Relaxed structures from a DFT study of interstitial H near the interface of SiO2 on Si0.75Ge0.25(110) strained to Si

They can include metastable forms and reference structures, such as a clean host or a free molecule. Learned potentials proposed many of the starting structures, and made any amorphous part.

A periodic cell (Ge24H7O73Si128, net moment 1 μB), relaxed in r2SCAN:
232
Lattice="10.8886 0 0 0 11.5491 0 -0.1192 0.8476 31.2664" pbc="T T T"
Si 7.999 2.137 0.526
Si 1.495 4.092 0.533
Si 1.472 0.328 0.613
Si 7.965 6.064 0.616
Si 2.866 6.029 0.676
Si 1.476 7.901 0.656
Si 2.725 9.892 0.712
Si 6.663 0.227 0.809
Si 2.896 2.201 0.757
Si 6.725 4.096 0.818
Si 6.706 8.022 0.84
Si 8.074 9.916 0.799
Si 9.465 2.195 2.44
Si 10.87 0.289 2.51
H 7.791 2.032 2.475
Si 0.006 4.125 2.455
Si 9.491 6.03 2.457
Ge 0.025 7.945 2.571
Si 9.531 9.906 2.621
Si 4.045 6.025 2.706
Si 4.006 9.912 2.692
Si 5.381 0.253 2.755
Si 4.054 2.171 2.77
Ge 5.433 4.098 2.789
Ge 5.396 7.985 2.796
Si 1.229 0.27 4.546
Si 1.279 4.146 4.492
Si 8.206 6.038 4.495
Si 6.802 0.291 4.616
Ge 2.62 2.19 4.633
Si 8.207 2.186 4.558
Si 2.675 6.03 4.596
Si 1.313 7.937 4.608
Ge 2.65 9.904 4.63
Ge 8.188 9.894 4.609
Si 6.875 4.114 4.656
Si 6.825 7.937 4.673
Si -0.025 0.236 6.531
Ge -0.006 4.147 6.512
Si 4.086 6.03 6.503
Si 9.505 6.08 6.466
Si -0.014 7.971 6.55
Si 5.467 0.252 6.557
Ge 4.08 2.199 6.585
Ge 9.491 2.164 6.57
Si 5.48 4.133 6.552
Si 5.435 7.964 6.571
Si 4.086 9.895 6.562
Si 9.521 9.882 6.584
Ge 8.13 6.055 8.425
Ge 1.359 0.256 8.485
Si 6.795 0.256 8.495
Si 2.711 2.212 8.533
Si 8.125 2.181 8.523
Si 1.348 4.102 8.492
Si 6.778 4.095 8.498
Ge 2.729 6.043 8.48
Si 1.346 7.987 8.48
Si 6.752 7.998 8.526
Si 2.75 9.864 8.507
Si 8.152 9.889 8.501
Si 9.496 2.179 10.431
Si -0.005 4.079 10.419
Si 4.083 6.08 10.439
Ge 9.548 6.054 10.403
Si 0.024 8.011 10.436
Si 9.519 9.892 10.42
Si -0.027 11.811 10.449
Si 4.019 2.194 10.469
Ge 5.422 4.119 10.465
Si 5.439 7.979 10.486
Si 4.043 9.852 10.477
Ge 5.411 11.806 10.451
Si 2.685 2.18 12.4
Si 8.139 2.185 12.351
Si 1.325 4.095 12.361
Si 6.787 4.088 12.42
Ge 8.142 6.045 12.393
Ge 2.682 6.058 12.361
Si 1.312 8.012 12.415
Si 6.752 7.985 12.442
Si 2.713 9.891 12.426
Ge 8.169 9.892 12.394
Si 1.35 11.797 12.37
Si 6.781 11.826 12.409
Si 4.061 2.165 14.311
Ge 9.525 2.211 14.28
Si 0.014 4.145 14.309
Si 5.429 4.067 14.338
Ge 4.104 6.061 14.341
Si 9.535 6.056 14.318
Si 5.423 11.818 14.33
Si -0.024 7.974 14.363
Si 5.433 8.026 14.402
Si 4.037 9.912 14.397
Si 9.491 9.859 14.384
Ge 0.021 11.775 14.359
Si 1.459 4.093 16.167
Ge 8.086 6.047 16.21
Si 2.779 2.16 16.269
Ge 8.204 2.188 16.297
Si 6.743 4.086 16.275
Si 2.73 6.03 16.274
Si 8.085 9.903 16.272
Si 1.354 11.841 16.348
Si 6.76 11.821 16.263
Ge 1.308 7.967 16.374
Si 6.7 8.012 16.395
Si 2.714 9.916 16.385
Si 0.194 4.189 18.088
Si 9.522 5.935 18.071
Si 4.112 2.173 18.22
Si 9.669 2.322 18.206
Si 5.439 4.103 18.241
Si 4.035 5.987 18.212
Si 9.413 9.964 18.186
Si 5.456 11.793 18.219
Si 10.671 7.97 18.267
Si -0.032 11.806 18.278
Si 5.295 7.939 18.37
Si 4.009 9.966 18.385
H 3.189 2.161 19.395
O 8.639 2.753 19.423
O 8.6 5.503 19.374
O 1.052 4.333 19.506
O 6.442 11.739 19.54
O 6.384 4.099 19.599
O 3.101 5.996 19.569
O 8.523 10.096 19.574
O 0.863 11.576 19.642
O 6.104 7.672 19.803
O 3.135 10.26 19.765
Si 7.959 4.13 19.954
Si 1.919 5.338 20.444
Si 0.286 7.922 20.549
Si 7.424 10.862 20.474
Si 1.787 10.642 20.594
O 1.014 6.543 21.03
O 1.089 9.25 21.024
H 9.85 7.961 21.197
Si 6.106 8.193 21.329
O 6.634 9.724 21.312
O 8.234 4.147 21.519
O 8.089 11.893 21.524
O 2.528 4.513 21.68
O 4.624 8.213 22.001
O 2 11.465 21.957
O 6.991 7.219 22.296
O 3.14 2.106 22.599
O 4.982 4.001 22.599
Si 3.387 3.697 22.75
Si 7.718 0.842 23.017
O 6.63 2.027 23.022
Si 8.735 4.611 22.962
O 9.195 6.172 23.024
Si 2.119 0.985 23.16
O 9.992 3.726 23.425
Si 8.108 7.29 23.484
O 0.739 1.702 23.619
Si 6.107 3.424 23.629
Si 4.446 8.339 23.609
O 8.421 8.885 23.651
O 9.062 1.28 23.771
O 7.03 11.18 23.805
O 7.398 4.376 23.87
O 3.2 9.277 23.983
Si 10.241 2.302 24.16
O 4.13 6.864 24.223
O 5.82 8.936 24.241
O 2.95 4.061 24.277
Si 7.231 9.719 24.415
O 2.7 11.78 24.474
O 0.783 10.089 24.824
H 0.352 9.233 24.863
O 7.827 6.877 25.047
Si 2.383 10.268 24.973
O 5.351 3.27 25.064
Si 3.902 3.8 25.572
O 10.16 2.562 25.764
Si 3.617 6.697 25.756
O 2.012 6.953 25.849
O 7.59 9.911 25.98
O 10.3 7.207 26.113
O 9.115 4.921 26.307
O 4.011 5.234 26.326
Si 8.825 6.511 26.273
O 3.254 2.683 26.526
O 2.852 10.018 26.509
H 6.702 12.252 26.519
O 4.371 7.848 26.592
Si 9.464 3.463 26.916
Si 0.81 7.041 26.924
Si 6.771 10.877 27.01
O 5.296 10.284 27.185
Si 4.062 9.277 27.287
O 8.089 2.833 27.511
O 8.149 7.063 27.629
O 1.344 1.31 27.778
Si 2.624 2.276 27.943
O 0.846 5.752 27.871
O 1.039 8.298 27.901
O 10.44 3.584 28.208
O 7.472 10.832 28.468
O 9.847 12.015 28.547
O 2.146 3.626 28.711
O 9.698 9.41 28.705
Si 0.763 4.459 28.814
O 7.326 4.965 28.849
O 3.698 1.469 28.852
Si 7.398 3.364 28.88
O 3.842 8.898 28.851
O 5.874 2.846 28.98
Si 7.416 6.559 28.97
Si 0.522 12.124 28.955
O 5.921 7.18 29.071
Si 0.373 9.18 29.061
O 1.112 10.621 29.127
Si 8.935 10.785 29.097
Si 4.756 7.998 29.849
Si 4.79 2.067 29.883
O 8.263 2.891 30.17
O 8.315 6.952 30.275
O 0.644 1.334 30.385
O 0.532 4.87 30.364
O 0.493 8.515 30.528
O 3.782 6.971 30.644
O 5.549 0.926 30.741
O 8.883 10.869 30.706
H 3.547 10.777 30.835
O 3.999 3.049 30.901
O 5.491 9.006 30.876
H 5.636 5.008 30.962

A periodic cell (Ge24H7O73Si128, net moment 1 μB), relaxed in r2SCAN:
232
Lattice="10.8886 0 0 0 11.5491 0 -0.1192 0.8476 31.2664" pbc="T T T"
Si 1.499 4.101 0.544
Si 1.503 0.325 0.609
Si 7.914 2.138 0.595
Si 7.983 6.082 0.635
Si 2.876 6.032 0.673
Si 1.481 7.889 0.654
Si 2.726 9.877 0.697
Si 6.561 0.209 0.786
Si 2.895 2.216 0.757
Si 6.689 4.133 0.832
Si 8.09 9.976 0.848
Si 6.708 8.039 0.867
H 8.074 11.267 1.956
Si 9.483 2.153 2.425
Si 0.011 4.081 2.449
Si 0.016 0.269 2.494
Si 9.506 5.992 2.469
Ge 0.071 7.877 2.593
Si 9.604 9.847 2.635
Si 4.032 6.03 2.712
Si 3.98 9.895 2.691
Si 5.349 0.229 2.763
Si 4.051 2.166 2.768
Ge 5.41 4.107 2.805
Ge 5.388 7.986 2.81
Si 8.166 2.164 4.446
Si 1.242 0.249 4.536
Si 1.286 4.132 4.481
Si 8.204 6.018 4.492
Si 6.795 0.258 4.592
Ge 2.621 2.176 4.633
Si 2.685 6.011 4.613
Si 1.329 7.906 4.635
Ge 2.648 9.881 4.639
Ge 8.203 9.873 4.593
Si 6.864 4.101 4.653
Si 6.833 7.923 4.675
Si 5.471 0.231 6.546
Si 10.854 0.225 6.504
Ge 9.467 2.147 6.468
Ge -0.016 4.125 6.488
Si 4.096 6.011 6.51
Si 9.502 6.063 6.463
Ge 4.084 2.18 6.581
Si 5.482 4.114 6.555
Si 5.439 7.948 6.571
Si -0.02 7.954 6.555
Si 4.089 9.878 6.561
Si 9.519 9.866 6.578
Ge 8.128 6.041 8.421
Ge 1.348 0.248 8.467
Si 6.795 0.246 8.483
Si 2.709 2.199 8.523
Si 8.133 2.168 8.463
Si 1.339 4.085 8.474
Si 6.782 4.079 8.493
Ge 2.723 6.027 8.472
Si 1.344 7.975 8.48
Si 6.754 7.986 8.524
Si 2.742 9.855 8.498
Si 8.151 9.879 8.496
Si 9.493 2.17 10.391
Si -0.007 4.069 10.405
Ge 9.547 6.045 10.397
Si 4.08 6.067 10.429
Si 0.021 8.002 10.433
Si 9.517 9.883 10.413
Si -0.029 11.803 10.436
Ge 5.41 11.799 10.44
Si 4.015 2.185 10.461
Ge 5.421 4.107 10.457
Si 5.432 7.971 10.478
Si 4.038 9.848 10.468
Si 8.137 2.179 12.321
Si 1.321 4.088 12.349
Si 2.682 2.175 12.393
Si 6.785 4.081 12.413
Ge 8.138 6.04 12.384
Ge 2.68 6.051 12.352
Si 1.311 8.007 12.41
Si 6.747 7.98 12.436
Si 2.711 9.888 12.418
Ge 8.165 9.886 12.387
Si 1.346 11.793 12.359
Si 6.778 11.822 12.399
Si 4.058 2.163 14.304
Ge 9.52 2.208 14.257
Si 0.009 4.143 14.295
Si 5.427 4.064 14.332
Ge 4.102 6.058 14.331
Si 9.531 6.055 14.31
Si 5.421 11.817 14.322
Si -0.026 7.972 14.358
Si 5.429 8.025 14.397
Si 4.033 9.912 14.391
Si 9.487 9.857 14.378
Ge 0.017 11.773 14.35
Si 1.456 4.094 16.153
Ge 8.078 6.051 16.201
Si 2.777 2.162 16.262
Ge 8.2 2.189 16.278
Si 6.739 4.087 16.271
Si 2.729 6.03 16.263
Si 8.082 9.905 16.267
Si 1.351 11.843 16.341
Si 6.755 11.822 16.256
Ge 1.307 7.969 16.368
Si 6.694 8.016 16.393
Si 2.712 9.919 16.381
Si 0.185 4.195 18.068
Si 9.516 5.943 18.059
Si 4.11 2.179 18.216
Si 9.664 2.327 18.19
Si 5.438 4.109 18.241
Si 4.033 5.993 18.203
Si 9.409 9.971 18.181
Si 5.453 11.799 18.214
Si 10.666 7.976 18.26
Si -0.034 11.812 18.272
Si 5.289 7.947 18.371
Si 4.003 9.976 18.386
H 3.185 2.164 19.39
O 8.633 2.759 19.406
O 8.598 5.51 19.365
O 1.041 4.344 19.486
O 6.441 11.747 19.534
O 6.383 4.107 19.601
O 3.088 6.01 19.552
O 8.523 10.107 19.572
O 0.856 11.587 19.641
O 6.089 7.68 19.811
O 3.13 10.277 19.767
Si 7.961 4.136 19.947
Si 1.907 5.347 20.424
Si 0.28 7.931 20.543
Si 7.423 10.872 20.471
Si 1.779 10.655 20.596
O 1.007 6.55 21.021
O 1.083 9.259 21.019
H 9.845 7.97 21.193
Si 6.098 8.209 21.335
O 6.635 9.735 21.311
O 8.256 4.151 21.51
O 8.084 11.904 21.523
O 2.519 4.511 21.649
O 4.619 8.241 22.014
O 1.982 11.476 21.963
O 6.979 7.236 22.307
O 3.126 2.117 22.606
O 4.972 4.005 22.573
Si 3.376 3.71 22.729
Si 7.709 0.852 23.017
O 6.616 2.033 23.018
Si 8.73 4.623 22.96
O 9.182 6.186 23.032
Si 2.104 0.997 23.168
O 9.982 3.744 23.447
Si 8.092 7.299 23.499
O 0.727 1.715 23.633
Si 6.092 3.436 23.611
Si 4.441 8.362 23.621
O 8.413 8.891 23.678
O 9.05 1.296 23.772
O 7.028 11.19 23.809
O 7.381 4.389 23.85
O 3.195 9.298 23.995
Si 10.228 2.314 24.173
O 2.94 4.109 24.246
O 4.119 6.889 24.233
O 5.814 8.956 24.263
Si 7.226 9.736 24.437
O 2.689 11.796 24.484
H 0.355 9.24 24.846
O 0.779 10.101 24.847
O 5.331 3.296 25.046
Si 2.379 10.285 24.989
O 7.804 6.875 25.058
Si 3.881 3.832 25.544
O 10.136 2.562 25.781
Si 3.605 6.723 25.765
O 2.002 6.992 25.868
O 7.587 9.944 26.001
O 10.284 7.196 26.093
O 9.08 4.913 26.317
O 3.989 5.253 26.322
Si 8.81 6.507 26.277
H 6.678 0.733 26.515
O 3.209 2.709 26.473
O 2.856 10.037 26.524
O 4.37 7.865 26.604
Si 9.456 3.466 26.938
Si 0.785 7.076 26.927
Si 6.764 10.915 27.026
O 5.299 10.301 27.209
Si 4.066 9.294 27.302
O 8.109 2.83 27.587
O 8.164 7.066 27.644
O 1.335 1.336 27.771
Si 2.606 2.318 27.905
O 0.828 5.806 27.898
O 0.967 8.353 27.885
O 10.448 3.615 28.213
O 7.459 10.91 28.49
O 9.846 12.066 28.559
O 2.148 3.672 28.672
O 3.704 1.53 28.795
Si 0.765 4.496 28.817
O 9.651 9.467 28.785
O 7.356 4.978 28.9
O 3.851 8.907 28.865
O 5.915 2.855 29.049
Si 7.435 3.378 28.958
Si 7.435 6.574 28.992
Si 0.524 12.156 28.959
O 5.94 7.195 29.08
Si 0.336 9.214 29.08
O 1.094 10.646 29.135
Si 8.916 10.867 29.137
Si 4.753 2.108 29.874
Si 4.778 8.016 29.86
O 8.298 2.933 30.269
O 8.329 6.981 30.296
O 0.666 1.364 30.386
O 0.54 4.88 30.372
O 0.484 8.523 30.531
O 3.814 6.986 30.66
O 8.868 11.011 30.749
O 5.402 0.927 30.757
H 3.554 10.72 30.828
O 3.963 3.116 30.865
O 5.526 9.028 30.879
H 5.592 5.05 30.986

A periodic cell (Ge24H7O73Si128, charge +1), relaxed in r2SCAN:
232
Lattice="10.8886 0 0 0 11.5491 0 -0.1192 0.8476 31.2664" pbc="T T T"
Si 1.501 4.087 0.523
Si 1.491 0.326 0.59
Si 7.929 2.178 0.608
Si 2.922 5.984 0.633
Si 7.976 6.097 0.604
Si 1.555 7.854 0.568
Si 2.729 9.887 0.693
Si 8.002 9.988 0.748
Si 6.582 0.262 0.825
Si 2.901 2.208 0.76
Si 6.689 4.153 0.824
Si 6.703 8.042 0.831
H 10.251 8.99 2.227
Si 9.475 2.229 2.448
Si 0.037 0.38 2.506
Si 0.036 4.111 2.452
Si 9.459 5.969 2.468
Ge 0.263 7.619 2.58
Si 9.343 10.217 2.632
Si 4.036 6.043 2.701
Si 3.991 9.906 2.682
Si 5.341 0.256 2.781
Si 4.041 2.189 2.781
Ge 5.414 4.122 2.804
Ge 5.395 7.997 2.785
Si 8.163 2.202 4.474
Si 1.284 4.157 4.5
Si 8.198 6.042 4.516
Si 1.241 0.283 4.558
Si 6.769 0.309 4.625
Si 2.693 6.028 4.611
Ge 2.659 9.922 4.63
Ge 2.625 2.206 4.651
Si 6.849 4.129 4.665
Si 1.348 7.945 4.687
Si 6.81 7.935 4.669
Ge 8.152 9.903 4.668
Si 10.856 0.257 6.524
Ge 9.464 2.174 6.491
Ge -0.017 4.15 6.506
Si 4.091 6.04 6.522
Si 9.494 6.081 6.484
Si 5.453 0.264 6.575
Ge 4.074 2.214 6.605
Si 5.476 4.142 6.57
Si 5.434 7.975 6.58
Si 10.852 7.974 6.58
Si 4.081 9.903 6.571
Si 9.525 9.9 6.608
Ge 8.122 6.062 8.442
Ge 1.347 0.271 8.487
Si 6.79 0.269 8.502
Si 2.702 2.224 8.546
Si 8.126 2.191 8.481
Si 1.334 4.109 8.493
Si 6.776 4.102 8.509
Ge 2.718 6.051 8.485
Si 1.34 7.997 8.497
Si 6.75 8.007 8.534
Si 2.737 9.877 8.51
Si 8.145 9.901 8.516
Si 9.49 2.189 10.405
Si -0.013 4.088 10.421
Si 4.077 6.086 10.442
Ge 9.543 6.064 10.416
Si 0.016 8.02 10.449
Si 9.514 9.902 10.43
Si 4.013 2.204 10.479
Ge 5.417 4.126 10.474
Si 5.429 7.989 10.487
Si 4.036 9.865 10.479
Si -0.035 11.822 10.452
Ge 5.405 11.817 10.457
Si 8.134 2.193 12.334
Si 2.679 2.189 12.408
Si 1.32 4.104 12.362
Si 6.783 4.095 12.427
Ge 2.677 6.066 12.365
Ge 8.133 6.055 12.401
Si 1.31 8.021 12.422
Si 6.744 7.995 12.444
Si 2.707 9.902 12.428
Ge 8.162 9.9 12.4
Si 1.345 11.807 12.373
Si 6.777 11.836 12.413
Si 4.056 2.173 14.317
Ge 9.52 2.219 14.266
Si 5.425 4.074 14.345
Si 0.008 4.153 14.307
Ge 4.102 6.068 14.343
Si 9.531 6.065 14.322
Si 5.418 11.827 14.333
Si -0.027 7.982 14.369
Si 5.426 8.036 14.403
Si 4.032 9.922 14.399
Si 9.488 9.867 14.387
Ge 0.016 11.784 14.362
Si 1.456 4.1 16.164
Ge 8.078 6.056 16.211
Si 2.776 2.169 16.275
Ge 8.2 2.195 16.284
Si 6.739 4.093 16.283
Si 2.727 6.036 16.273
Si 8.08 9.911 16.271
Si 6.756 11.829 16.264
Ge 1.308 7.974 16.378
Si 6.694 8.021 16.395
Si 2.71 9.925 16.387
Si 1.352 11.85 16.351
Si 0.187 4.196 18.081
Si 9.518 5.944 18.069
Si 4.11 2.182 18.229
Si 9.666 2.327 18.195
Si 4.033 5.995 18.213
Si 9.412 9.968 18.182
Si 5.452 11.801 18.223
Si 5.438 4.112 18.254
Si 10.668 7.976 18.267
Si -0.036 11.812 18.28
Si 5.29 7.948 18.37
Si 4.005 9.976 18.39
H 3.182 2.167 19.4
O 8.621 2.756 19.399
O 8.595 5.51 19.37
O 1.046 4.343 19.496
O 6.442 11.743 19.539
O 6.381 4.112 19.614
O 3.09 6.011 19.562
O 8.52 10.096 19.568
O 0.857 11.583 19.645
O 6.106 7.681 19.799
O 3.128 10.269 19.766
Si 7.961 4.133 19.952
Si 1.911 5.346 20.437
Si 7.426 10.865 20.47
Si 0.281 7.928 20.551
Si 1.78 10.649 20.598
O 1.007 6.547 21.031
O 1.083 9.256 21.028
H 9.844 7.967 21.196
Si 6.107 8.2 21.326
O 6.64 9.729 21.313
O 8.277 4.136 21.51
O 8.1 11.893 21.517
O 2.524 4.512 21.664
O 4.624 8.225 21.994
O 1.991 11.469 21.964
O 6.986 7.225 22.298
O 3.137 2.11 22.604
O 4.981 4.002 22.578
Si 3.386 3.702 22.735
Si 7.722 0.846 23.007
O 6.63 2.027 23.003
Si 8.746 4.613 22.959
O 9.194 6.178 23.025
Si 2.118 0.989 23.167
O 9.998 3.739 23.457
Si 8.101 7.288 23.486
O 0.743 1.705 23.639
Si 6.108 3.426 23.605
Si 4.446 8.346 23.6
O 8.418 8.881 23.67
O 9.062 1.29 23.765
O 7.396 4.38 23.848
O 7.039 11.187 23.803
O 3.191 9.271 23.98
Si 10.241 2.303 24.17
O 4.141 6.869 24.214
O 5.812 8.952 24.243
O 2.955 4.085 24.26
Si 7.226 9.728 24.418
O 2.706 11.781 24.48
H 0.374 9.225 24.72
O 0.784 10.083 24.844
O 5.356 3.273 25.045
O 7.816 6.861 25.048
Si 2.385 10.268 24.97
Si 3.911 3.813 25.547
Si 3.632 6.7 25.745
O 10.146 2.539 25.782
O 2.027 6.958 25.848
O 7.571 9.927 25.988
O 10.306 7.162 26.075
O 9.083 4.891 26.317
O 4.025 5.239 26.318
Si 8.829 6.486 26.256
H 6.649 0.717 26.499
O 3.253 2.698 26.499
O 2.862 10.018 26.508
O 4.388 7.849 26.585
Si 9.467 3.446 26.932
Si 0.81 7.047 26.899
Si 6.751 10.9 27.007
O 5.295 10.28 27.24
Si 4.063 9.27 27.286
O 8.124 2.81 27.599
O 8.194 7.053 27.628
O 1.366 1.319 27.773
Si 2.635 2.302 27.918
O 0.855 5.785 27.887
O 0.999 8.325 27.862
O 10.462 3.594 28.209
O 7.469 10.901 28.463
O 9.862 12.044 28.541
O 2.162 3.647 28.698
O 9.674 9.44 28.727
O 3.723 1.515 28.83
Si 0.778 4.478 28.804
O 3.833 8.857 28.848
O 7.404 4.97 28.924
Si 0.537 12.137 28.941
Si 7.457 3.369 28.963
Si 7.466 6.568 28.971
Si 0.354 9.193 29.036
O 5.927 2.873 29.06
O 5.967 7.181 29.055
O 1.107 10.627 29.129
Si 8.93 10.833 29.089
Si 4.785 7.976 29.822
Si 4.782 2.109 29.887
O 8.303 2.911 30.288
O 8.348 6.997 30.282
O 0.658 1.346 30.375
O 0.539 4.871 30.363
O 0.493 8.506 30.502
O 3.852 6.911 30.623
O 8.868 10.933 30.706
O 5.469 0.944 30.772
H 3.546 10.756 30.814
O 3.989 3.1 30.896
O 5.495 8.994 30.863
H 5.599 5.05 30.974

A periodic cell (Ge24H7O73Si128, charge +1), relaxed in r2SCAN:
232
Lattice="10.8886 0 0 0 11.5491 0 -0.1192 0.8476 31.2664" pbc="T T T"
Si 1.51 4.104 0.518
Si 1.553 0.352 0.55
Si 7.947 2.174 0.607
Si 2.887 6.028 0.637
Si 7.982 6.081 0.606
Si 1.507 7.893 0.587
Si 2.934 2.235 0.733
Si 2.749 9.889 0.661
Si 8.052 9.948 0.736
Si 6.635 0.244 0.846
Si 6.694 4.144 0.818
Si 6.716 8.027 0.817
Si 9.763 9.931 2.325
Si 9.501 2.21 2.432
Si 0.028 4.127 2.442
Si 9.498 6.029 2.444
Si 0.094 0.372 2.451
Ge 0.095 7.898 2.529
Si 4.023 6.05 2.693
Si 3.981 9.911 2.672
Si 5.335 0.254 2.766
Si 4.039 2.194 2.773
Ge 5.409 4.13 2.792
Ge 5.387 8.003 2.764
H 9.067 9.978 3.723
Si 1.244 0.27 4.537
Si 8.182 2.205 4.461
Si 1.279 4.165 4.484
Si 8.221 6.036 4.49
Si 6.721 0.367 4.631
Ge 2.613 2.208 4.64
Si 6.854 4.131 4.647
Si 2.668 6.048 4.596
Si 1.306 7.954 4.612
Ge 2.652 9.907 4.625
Si 6.756 7.87 4.677
Ge 7.918 9.904 4.969
Si 10.848 0.263 6.506
Ge 9.459 2.181 6.49
Ge -0.019 4.154 6.496
Si 4.056 6.027 6.516
Si 9.488 6.084 6.477
Si 5.423 0.274 6.596
Ge 4.052 2.229 6.603
Si 5.472 4.147 6.555
Si 5.396 7.959 6.603
Si 10.859 7.968 6.551
Si 4.066 9.901 6.567
Si 9.535 9.894 6.691
Ge 8.118 6.06 8.437
Ge 1.336 0.269 8.478
Si 6.779 0.276 8.511
Si 2.687 2.226 8.548
Si 8.118 2.195 8.479
Si 1.317 4.108 8.494
Si 6.764 4.104 8.501
Ge 2.703 6.044 8.49
Si 1.33 7.995 8.486
Si 6.737 7.998 8.542
Si 2.726 9.875 8.508
Si 8.123 9.9 8.569
Si 9.479 2.188 10.406
Si -0.025 4.086 10.424
Si 4.065 6.083 10.444
Ge 9.533 6.063 10.415
Si 0.01 8.016 10.445
Si 10.846 11.823 10.45
Si 4.001 2.204 10.48
Ge 5.408 4.125 10.47
Si 5.417 7.984 10.493
Si 4.027 9.863 10.477
Si 9.511 9.9 10.461
Ge 5.393 11.818 10.464
Si 8.125 2.192 12.335
Si 2.671 2.189 12.41
Si 1.31 4.101 12.365
Si 6.775 4.093 12.425
Ge 2.669 6.062 12.369
Ge 8.125 6.053 12.4
Si 1.303 8.018 12.42
Si 6.735 7.991 12.448
Si 2.7 9.9 12.427
Ge 8.15 9.899 12.419
Si 1.338 11.806 12.37
Si 6.768 11.835 12.417
Si 4.05 2.172 14.319
Ge 9.514 2.216 14.265
Si 5.42 4.071 14.346
Si 0.001 4.15 14.31
Ge 4.095 6.064 14.345
Si 9.524 6.062 14.321
Si 5.41 11.825 14.336
Si -0.033 7.979 14.368
Si 5.417 8.032 14.405
Si 4.024 9.919 14.398
Si 9.483 9.865 14.397
Ge 0.01 11.782 14.36
Si 1.45 4.097 16.168
Ge 8.074 6.052 16.21
Si 2.771 2.167 16.276
Ge 8.196 2.192 16.283
Si 6.735 4.09 16.283
Si 2.722 6.032 16.276
Si 8.073 9.908 16.276
Si 1.347 11.848 16.348
Si 6.751 11.827 16.265
Ge 1.303 7.97 16.376
Si 6.689 8.017 16.394
Si 2.704 9.921 16.385
Si 0.184 4.194 18.088
Si 9.515 5.941 18.067
Si 4.105 2.177 18.23
Si 9.662 2.324 18.194
Si 4.028 5.991 18.217
Si 9.409 9.964 18.183
Si 5.448 11.797 18.222
Si 5.433 4.107 18.255
Si 10.666 7.972 18.266
Si -0.04 11.809 18.278
Si 5.288 7.943 18.369
Si 4.002 9.97 18.385
H 3.177 2.163 19.401
O 8.611 2.752 19.391
O 8.585 5.508 19.363
O 1.043 4.339 19.503
O 6.44 11.736 19.535
O 6.375 4.109 19.616
O 3.089 6.003 19.567
O 8.521 10.091 19.569
O 0.855 11.58 19.64
O 6.111 7.679 19.792
O 3.124 10.262 19.76
Si 7.956 4.13 19.948
Si 1.909 5.342 20.445
Si 7.427 10.862 20.468
Si 0.279 7.926 20.55
Si 1.778 10.646 20.594
O 1.004 6.547 21.031
O 1.079 9.255 21.025
H 9.839 7.966 21.19
Si 6.111 8.196 21.321
O 6.642 9.725 21.311
O 8.284 4.133 21.503
O 8.103 11.898 21.506
O 2.52 4.515 21.677
O 4.624 8.219 21.982
O 1.997 11.469 21.955
O 6.989 7.219 22.291
O 3.143 2.109 22.595
O 4.982 4.007 22.579
Si 3.389 3.701 22.741
Si 7.726 0.852 22.996
O 6.637 2.036 22.992
Si 8.754 4.615 22.95
O 9.203 6.179 23.012
Si 2.123 0.989 23.159
O 10.005 3.739 23.448
Si 8.109 7.287 23.478
O 0.746 1.705 23.624
Si 6.117 3.433 23.6
Si 4.446 8.345 23.589
O 8.421 8.882 23.651
O 9.065 1.292 23.758
O 7.404 4.388 23.839
O 7.037 11.189 23.78
O 3.194 9.273 23.968
Si 10.247 2.303 24.16
O 4.143 6.868 24.205
O 5.815 8.95 24.224
O 2.964 4.067 24.272
Si 7.228 9.729 24.394
O 2.709 11.781 24.472
H 0.372 9.227 24.74
O 0.786 10.088 24.83
O 5.375 3.28 25.044
O 7.832 6.864 25.041
Si 2.387 10.268 24.961
Si 3.932 3.813 25.555
Si 3.638 6.704 25.738
O 10.16 2.54 25.772
O 2.034 6.962 25.84
O 7.574 9.933 25.962
O 10.313 7.165 26.086
O 9.096 4.891 26.315
O 4.037 5.245 26.314
Si 8.835 6.486 26.257
H 6.635 0.727 26.44
O 3.301 2.699 26.525
O 2.862 10.015 26.498
O 4.398 7.855 26.572
Si 9.487 3.446 26.927
Si 0.823 7.044 26.9
Si 6.748 10.917 26.966
O 5.297 10.293 27.214
Si 4.071 9.275 27.273
O 8.149 2.806 27.595
O 8.182 7.046 27.624
O 1.398 1.323 27.762
Si 2.668 2.3 27.937
O 0.884 5.775 27.877
O 1.015 8.318 27.866
O 10.487 3.591 28.199
O 7.48 10.936 28.411
O 9.882 12.059 28.51
O 2.184 3.643 28.715
O 9.683 9.455 28.678
Si 0.799 4.475 28.803
O 3.847 8.869 28.836
O 3.738 1.504 28.863
O 7.401 4.959 28.917
Si 0.555 12.143 28.922
O 5.958 2.836 29.049
Si 7.478 3.359 28.959
Si 7.458 6.558 28.97
Si 0.358 9.202 29.023
Si 8.938 10.848 29.037
O 5.955 7.163 29.06
O 1.118 10.633 29.11
Si 4.782 7.982 29.819
Si 4.822 2.09 29.902
O 8.325 2.914 30.288
O 8.344 6.988 30.277
O 0.673 1.353 30.356
O 0.547 4.876 30.357
O 0.474 8.533 30.495
O 3.826 6.946 30.631
O 8.851 10.941 30.649
O 5.516 0.929 30.791
H 3.598 10.745 30.809
O 4.053 3.109 30.902
O 5.508 8.998 30.852
H 5.609 5.045 30.963
